Relaxed surfaces of CdBi2S4 (Fd-3m)

Miller indices refer to the conventional cell with roughly a = 11.4 Å. A slab's termination, or an adsorbate's site, needn't be the most stable one. Unless it was free, the lattice is the bulk crystal's, which may come from another functional.

A (211) slab (32 Bi, 16 Cd and 64 S atoms), relaxed in r2SCAN+rVV10:
112
Lattice="8.0776 0 0 0 19.7861 0 0 0 33.1878" pbc="T T F"
Bi 3.591 18.14 7.196
S 0.33 0.754 7.261
S 4.02 0.89 7.504
Bi 1.944 2.346 8.21
S 5.943 17.797 8.242
S 2.025 8.145 8.523
Cd 6.371 0.547 8.625
S 6.065 7.944 8.724
S 1.987 17.296 8.863
Bi 6.117 12.996 9.025
S 4.155 14.573 9.444
S 0.175 4.621 9.551
S 3.907 4.667 9.555
Bi 8.05 9.545 9.593
Bi 4.067 9.56 9.592
S 7.922 14.656 9.618
Cd 6.087 5.82 10.073
Bi 2.038 6.278 10.558
Bi 5.918 16.467 10.556
S 2.024 11.326 10.696
S 2.008 1.575 10.76
Cd 2.029 13.868 10.774
Cd 1.997 18.817 10.776
S 6.097 1.646 10.885
S 6.062 11.315 10.964
S 0.105 8.243 11.813
S 3.932 8.256 11.808
Bi 0.046 3.226 11.931
Bi 4.017 3.254 11.897
S 7.908 18.015 11.911
S 4.119 18.062 12.023
S 6.065 5.014 12.756
S 2.061 4.885 13.027
Bi 2.015 10.001 13.039
Cd 6.054 7.59 13.073
S 6.033 14.915 13.091
Bi 6.069 19.715 13.115
S 2.046 14.796 13.161
Cd 6.06 12.419 13.26
Bi 8.058 16.407 14.178
S 4.092 1.606 14.262
S 8.025 1.6 14.287
S 0.103 11.537 14.329
S 3.943 11.52 14.326
Bi 4.071 16.427 14.275
S 6.086 18.027 15.338
Bi 6.036 3.191 15.423
Cd 2.042 5.785 15.423
S 2.022 8.326 15.405
Cd 2.03 0.794 15.515
S 6.056 8.29 15.468
Bi 2.032 13.242 15.497
S 2.004 18.01 15.515
S 4.111 4.895 16.62
S 8.008 4.911 16.563
Bi 4.037 9.884 16.591
Bi 8.076 9.902 16.597
S 0.072 14.891 16.568
S 3.969 14.876 16.624
S 6.043 1.776 17.673
Bi 6.071 6.544 17.691
S 2.017 11.496 17.72
Cd 6.069 18.992 17.673
S 6.06 11.46 17.783
Cd 6.081 14.001 17.765
Bi 1.997 16.595 17.765
S 2.047 1.759 17.85
Bi 0.032 3.359 18.913
S 4.142 8.249 18.859
S 7.982 8.266 18.862
S 0.053 18.18 18.926
S 3.987 18.186 18.901
Bi 4.019 3.379 19.01
Cd 2.021 7.367 19.928
S 6.084 4.99 20.027
Bi 2.031 0.071 20.073
S 1.994 4.871 20.097
Bi 6.054 9.785 20.149
Cd 2.015 12.197 20.115
S 6.099 14.901 20.161
S 2.026 14.772 20.431
S 0.08 1.724 21.165
S 3.87 1.771 21.277
Bi 8.056 16.532 21.291
Bi 4.085 16.56 21.257
S 4.144 11.543 21.375
S 7.971 11.531 21.38
S 2.023 8.471 22.224
S 2.058 18.14 22.302
Cd 6.035 0.97 22.411
Cd 6.068 5.918 22.414
S 6.047 18.212 22.428
S 6.062 8.46 22.492
Bi 1.879 3.319 22.631
Bi 6.077 13.508 22.63
Cd 2.048 13.966 23.115
S 3.883 5.13 23.57
Bi 0.028 10.226 23.596
Bi 4.011 10.241 23.595
S 7.946 15.119 23.633
S 4.214 15.165 23.637
S 0.117 5.213 23.743
Bi 2.078 6.79 24.162
S 6.026 2.49 24.324
S 2.026 11.842 24.464
Cd 2.332 19.239 24.563
S 6.064 11.641 24.665
S 1.904 1.989 24.946
Bi 5.982 17.44 24.977
S 8.059 18.896 25.684
S 4.368 19.033 25.927
Bi 7.63 1.646 25.991

A (310) slab (24 Bi, 12 Cd and 48 S atoms), relaxed in r2SCAN+rVV10 with the first 28 atoms held:
84
Lattice="11.4235 0 0 0 18.0621 0 0 0 24.4794" pbc="T T F"
S 5.757 6.293 10.842
S 11.379 15.324 10.842
Cd 9.996 1.806 10.899
Bi 8.568 6.322 10.899
Cd 7.14 10.837 10.899
Bi 8.568 15.353 10.899
S 11.379 6.35 10.956
S 5.757 15.381 10.956
Bi 5.712 0 11.802
S 2.901 0.057 11.774
Bi 0 9.031 11.802
S 8.613 8.974 11.831
S 2.811 9.088 11.774
S 8.523 18.005 11.831
S 5.667 2.681 12.649
S 0.045 11.712 12.649
Bi 2.856 2.709 12.705
Cd 4.284 7.225 12.705
Bi 2.856 11.74 12.705
Cd 1.428 16.256 12.705
S 0.045 2.738 12.762
S 5.667 11.769 12.762
Bi 0 5.419 13.609
S 2.811 5.362 13.637
S 8.613 5.475 13.58
S 2.901 14.393 13.637
Bi 5.712 14.45 13.609
S 8.523 14.507 13.58
S 11.419 5.369 7.176
S 5.716 14.4 7.176
S 5.869 4.592 7.419
Bi 8.821 4.657 7.412
S 11.266 13.623 7.419
Bi 8.314 13.689 7.412
S 8.487 7.101 8.113
S 8.648 16.132 8.113
Cd 11.06 7.595 8.246
Cd 6.075 16.626 8.246
Bi 5.557 7.127 8.335
S 2.91 7.253 8.258
Bi 0.155 16.158 8.335
S 2.801 16.284 8.258
S 5.605 0.83 9.077
S 0.006 0.865 9.053
S 0.106 9.861 9.077
S 5.706 9.896 9.053
Bi 2.638 0.734 9.208
Cd 1.537 5.252 9.154
Bi 3.074 9.765 9.208
Cd 4.175 14.283 9.154
Bi 5.721 3.543 9.825
S 8.64 3.703 9.829
Bi 11.414 12.574 9.825
S 8.495 12.734 9.829
S 3.002 3.482 9.97
S 2.709 12.513 9.97
S 11.419 8.069 14.411
S 5.716 17.1 14.411
Cd 7.175 3.582 14.521
Cd 9.96 12.613 14.521
S 5.75 8.094 14.604
S 11.385 17.125 14.604
Bi 8.608 8.181 14.719
Bi 8.528 17.212 14.719
S 2.788 1.893 15.255
Bi 11.227 2.03 15.324
S 2.924 10.924 15.255
Bi 5.909 11.061 15.324
S 8.615 1.787 15.542
S 8.52 10.818 15.542
Cd 2.113 8.654 15.611
Cd 3.599 17.685 15.611
S 0.021 4.53 16.132
S 5.69 13.561 16.132
Bi 2.86 4.75 16.241
Bi 2.852 13.781 16.241
S 5.649 4.528 16.344
S 0.063 13.559 16.344
Bi 5.982 6.96 16.993
Bi 11.153 15.991 16.993
S 8.517 7.1 17.05
S 8.618 16.131 17.05
S 2.858 7.088 17.285
S 2.854 16.119 17.285

A (531) slab (24 Bi, 12 Cd and 48 S atoms), relaxed in r2SCAN+rVV10 with the first 33 atoms held:
84
Lattice="13.9909 0 0 -2.3318 13.7952 0 0 0 26.1215" pbc="T T F"
S 11.659 7.92 11.046
S 5.866 0.917 11.107
S 4.737 7.895 11.092
S 12.862 1.029 11.168
Cd 4.664 3.153 11.356
Bi 2.332 12.219 11.597
Cd 2.332 7.489 11.839
S 8.125 9.613 12.027
S 2.258 2.747 12.103
S 9.327 2.722 12.148
S 1.129 9.725 12.088
Bi 1.166 0.197 12.563
Bi 8.161 0.197 12.563
Bi 6.995 7.095 12.563
S 12.862 4.465 13.038
S 11.732 11.443 13.023
S 4.664 11.467 12.977
S 5.866 4.576 13.099
Cd 11.659 6.701 13.287
Bi 11.659 1.971 13.528
Cd 9.327 11.036 13.77
S 9.254 6.294 14.034
S 1.129 13.161 13.958
S 8.125 13.272 14.019
S 2.332 6.269 14.079
Bi 1.166 3.744 14.494
Bi 8.161 3.744 14.494
Bi 0 10.642 14.494
S 0 1.22 14.908
S 7.069 1.195 14.954
S 5.866 8.012 14.969
S -1.129 8.123 15.03
Cd 4.664 10.248 15.218
S 4.754 1.139 7.137
S 3.512 7.625 7.462
Bi 2.322 5.129 7.927
S 0.995 2.68 8.187
S -0.184 9.398 8.223
S 6.911 9.4 8.337
S 7.492 3.315 8.366
Bi 6.826 0.914 8.518
Cd 2.888 1.14 8.644
Cd 2.244 9.425 8.606
Bi 5.669 6.933 8.815
Bi 12.666 6.863 8.954
S 10.575 11.141 8.999
S 11.714 4.346 9.148
S 4.367 4.434 9.155
S 3.539 11.444 9.217
Bi 9.097 8.825 9.707
Cd 9.316 3.927 9.892
S 0.967 6.129 10.004
Cd 9.341 12.807 10.243
S 0.017 13.02 10.212
S 6.905 13.065 10.183
S 8.185 6.291 10.293
Bi -0.122 3.422 10.444
Bi -1.206 10.529 10.377
Bi 5.741 10.626 10.467
Bi 4.649 5.64 15.594
Cd 4.645 0.661 15.766
S 10.467 2.778 15.908
S 9.42 9.786 15.89
S 3.405 2.927 16.045
S 2.291 9.993 16.106
Bi 9.338 0.197 16.315
Bi 8.299 7.038 16.394
Bi 1.442 7.301 16.69
Cd 11.855 4.578 16.826
S 7.075 4.788 16.812
S 0.321 4.692 17.046
S -0.931 11.526 17.001
S 5.987 11.568 17.015
Cd -2.242 13.737 17.077
Bi 11.953 8.711 17.421
S 10.56 6.424 17.792
S 9.258 13.186 17.769
S 3.572 6.506 17.863
Bi 8.297 10.855 17.879
S 2.557 13.457 17.997
Bi 1.387 11.302 18.213
Bi 2.215 3.304 18.332
S 0.045 8.167 18.766
S 0.954 1.295 18.952

A (311) slab (12 Bi, 6 Cd and 24 S atoms), relaxed in r2SCAN+rVV10 with the first 18 atoms held:
42
Lattice="8.0776 0 0 -4.0388 13.3952 0 0 0 24.7929" pbc="T T F"
S 0.064 1.237 10.674
S 3.975 1.237 10.674
S -2.019 7.992 10.701
S 2.019 7.954 10.783
Cd 6.058 5.48 11.145
Bi 2.019 3.044 11.576
Bi 0 9.742 11.576
Bi 4.039 9.742 11.576
Cd 6.058 0.609 12.007
S -2.019 11.53 12.369
S 0.064 4.852 12.478
S 3.975 4.852 12.478
S 2.019 11.492 12.451
Bi 2.019 6.698 13.298
S 2.019 1.903 14.146
S 0.064 8.543 14.119
S 3.975 8.543 14.119
S 6.058 1.865 14.227
S 4.038 7.321 7.125
S 6.13 0.676 7.282
S 1.988 0.682 7.443
Bi -2.304 8.72 8.131
Bi -0.07 2.254 8.246
Bi 4.161 2.471 8.317
Cd 2.086 11.968 8.475
S 4.287 10.785 8.86
S 2.077 4.131 9.02
S 6.002 4.277 8.958
S -0.026 10.871 8.997
Cd 2.954 6.403 9.091
Bi -1.893 12.722 9.684
Cd -2.03 7.315 14.608
Cd -2.01 12.803 14.599
Bi 4.061 3.884 14.997
Bi 1.818 10.709 15.048
Bi 0.115 3.69 15.195
S 2.097 5.516 15.769
S 0.036 12.209 15.937
S 3.896 12.213 15.899
S 6.025 5.349 16.019
Bi 6.445 0.779 16.599
S 0.198 2.322 17.404

A (311) slab (24 Bi, 12 Cd and 48 S atoms), relaxed in r2SCAN+rVV10 with the first 30 atoms held:
84
Lattice="13.9909 0 0 4.6636 15.4675 0 0 0 24.7929" pbc="T T F"
Bi 15.157 5.976 10.674
Bi 17.489 13.71 10.674
S 2.368 3.571 11.495
S 3.498 7.316 11.495
S 10.566 7.36 11.522
S 4.7 11.304 11.495
S 5.83 15.05 11.495
S 12.898 15.094 11.522
S 9.364 3.504 11.603
S 11.696 11.238 11.603
Cd 5.83 0.352 11.966
Cd 8.161 8.085 11.966
Bi 10.493 1.055 12.396
Bi 4.664 4.921 12.396
Bi 11.659 4.921 12.396
Bi 12.825 8.788 12.396
Bi 6.995 12.655 12.396
Bi 13.991 12.655 12.396
Cd 1.166 1.758 12.827
Cd 3.498 9.491 12.827
S 13.954 6.339 13.19
S 16.286 14.072 13.19
S 5.83 2.527 13.298
S 12.752 2.483 13.271
S 6.959 6.272 13.298
S 15.083 10.217 13.271
S 8.161 10.261 13.298
S 9.291 14.006 13.298
Bi 8.161 3.867 14.119
Bi 10.493 11.601 14.119
Bi 8.179 8.085 7.771
S 7.507 1.77 8.001
S 11.145 13.69 7.986
S 3.486 9.486 8.129
S 1.315 1.729 8.2
S 9.223 5.806 8.21
S 10.314 9.385 8.211
S 2.326 5.645 8.263
S 4.648 13.341 8.252
Bi 13.123 15.037 8.743
Bi 4.37 7.05 8.984
Bi 11.448 7.064 9.037
Bi 5.576 11.049 8.986
Bi 3.498 3.065 9.125
Bi 7.027 14.854 9.12
Cd 15.534 10.173 9.425
Cd 10.526 11.833 9.436
Cd 13.291 2.23 9.5
Cd 8.061 3.639 9.459
S 12.853 4.687 9.791
S 11.569 0.554 9.864
S 4.519 0.741 9.904
S 5.739 4.688 9.906
S 13.891 8.36 9.865
S 6.888 8.469 9.917
S 8.024 12.261 9.896
S 15.083 12.499 9.919
S 2.477 1.368 14.889
S 9.417 1.555 14.929
S 10.566 5.077 14.874
S 3.635 5.316 14.896
S 4.771 9.108 14.876
S 11.759 9.217 14.928
S 5.92 12.889 14.887
S 12.797 12.89 15.002
Cd 17.589 13.938 15.334
Cd 12.359 15.347 15.293
Cd 15.124 5.744 15.357
Cd 10.116 7.403 15.368
Bi 4.632 2.723 15.673
Bi 8.161 14.512 15.668
Bi 6.083 6.527 15.807
Bi 7.29 10.527 15.809
Bi 14.202 10.513 15.756
Bi 12.527 2.539 16.05
S 7.011 4.235 16.541
S 9.333 11.932 16.53
S 5.681 0.38 16.593
S 15.336 8.192 16.581
S 16.427 11.771 16.583
S 8.173 8.091 16.664
S 13.479 0.339 16.792
S 14.505 3.887 16.807
Bi 3.48 9.491 17.022

A (210) slab (16 Bi, 8 Cd and 32 S atoms), relaxed in r2SCAN+rVV10 with the first 22 atoms held:
56
Lattice="11.4235 0 0 -5.7117 12.7719 0 0 0 24.7578" pbc="T T F"
Cd -4.284 10.856 10.443
S 5.667 2.534 11.021
S 0.045 2.574 11.142
Bi 2.856 2.554 11.082
S -2.811 8.88 11.102
Bi 0 8.94 11.082
S 2.811 9.001 11.062
Cd 4.284 7.025 11.72
S 8.613 5.169 12.339
S 0.045 11.475 12.299
S 2.811 5.048 12.379
Bi 0 5.109 12.359
Bi 2.856 11.495 12.359
S 5.667 11.515 12.419
Cd 7.14 3.193 12.997
Bi 0 1.277 13.636
S 2.811 1.337 13.616
S -0.045 7.643 13.576
Bi -2.856 7.663 13.636
S 8.613 1.217 13.656
S 5.757 7.683 13.696
Cd -1.428 12.133 14.275
S 2.865 7.83 7.185
S -2.886 7.736 7.39
Bi 6.03 7.868 7.4
S 8.476 3.933 8.432
S 5.66 10.098 8.509
S 2.965 3.696 8.581
Cd 2.142 5.975 8.561
Bi 2.835 9.97 8.568
S 0.016 10.157 8.669
Bi 5.709 3.853 8.794
Bi -2.694 6.377 9.597
S 5.725 6.338 9.653
S 2.883 0.063 9.797
S 0.02 6.467 9.83
Bi -0.236 12.486 9.851
Cd 9.305 2.239 9.97
S 2.787 12.685 9.99
S 0.077 3.932 14.843
Bi 3.114 3.957 14.798
S 5.721 3.905 14.941
S -2.815 10.107 15.019
S 2.907 10.549 15.137
Bi 5.755 10.478 15.182
Cd 1.48 8.577 15.569
S 2.884 6.423 15.967
S -0.017 0.093 16.084
Bi 8.085 0.164 16.072
Cd -0.338 6.017 16.076
Bi 5.519 6.579 16.05
S 8.479 6.517 16.243
S -0.065 12.678 16.266
Bi -2.646 8.835 17.303
S 5.895 8.934 17.363
S -0.026 8.043 17.474

A (511) slab (20 Bi, 10 Cd and 40 S atoms), relaxed in r2SCAN+rVV10 with the first 28 atoms held:
70
Lattice="8.0776 0 0 -4.0388 20.9863 0 0 0 26.0278" pbc="T T F"
Bi 2.019 2.72 11.103
S -2.019 15.23 11.627
S 0.064 4.651 11.696
S 3.975 4.651 11.696
S 2.019 15.206 11.713
Cd 6.058 0.389 11.928
Bi 2.019 6.607 12.202
Bi 0 17.1 12.202
Bi 4.039 17.1 12.202
Cd -2.019 12.825 12.477
S 0.064 8.562 12.709
S 3.975 8.562 12.709
S -2.019 18.994 12.692
S 2.019 18.97 12.778
Bi 2.019 10.493 13.302
S 2.019 2.017 13.825
S 6.058 1.992 13.912
S 0.064 12.424 13.895
S 3.975 12.424 13.895
Cd 6.058 8.161 14.126
Bi 0 3.886 14.401
Bi 4.039 3.886 14.401
Bi 2.019 14.38 14.401
Cd -2.019 20.598 14.676
S 2.019 5.781 14.89
S 0.064 16.335 14.907
S 3.975 16.335 14.907
S 6.058 5.756 14.976
S 2.019 20.539 7.297
S -2.019 20.614 7.398
Bi -0.151 1.357 7.946
Bi 4.19 1.357 7.946
S 2.019 3.211 8.304
S 6.058 3.383 8.31
S -0.173 13.229 8.598
S 4.211 13.229 8.598
Cd 2.019 5.443 8.862
Bi -2.019 14.889 8.864
Cd 2.019 18.755 8.993
S -0.113 17.653 9.478
S 4.152 17.653 9.478
S 6.058 7.52 9.603
S 2.019 7.642 9.551
Cd 2.019 13.791 9.554
Bi -2.019 19.539 9.8
Cd 6.058 5.037 10.168
Bi -0.152 9.417 10.182
Bi 4.191 9.417 10.182
S 0.052 0.731 10.483
S 3.987 0.731 10.483
S -2.019 11.144 10.708
S 2.019 11.192 10.793
Bi 2.019 18.608 15.409
Cd -2.019 15.279 15.556
S 6.058 9.786 15.981
S 0.107 20.278 16.044
S 3.932 20.278 16.044
S 2.019 9.893 16.107
Bi 6.058 1.227 16.456
Bi 0.028 11.857 16.494
Bi 4.011 11.857 16.494
Cd 2.019 7.494 16.816
S -0.078 3.198 16.988
S 4.117 3.198 16.988
S 2.019 13.57 17.046
S -2.019 13.518 17.24
Bi 6.058 4.961 17.517
S -0.115 7.072 18.191
S 4.154 7.072 18.191
Bi 6.058 8.72 18.332
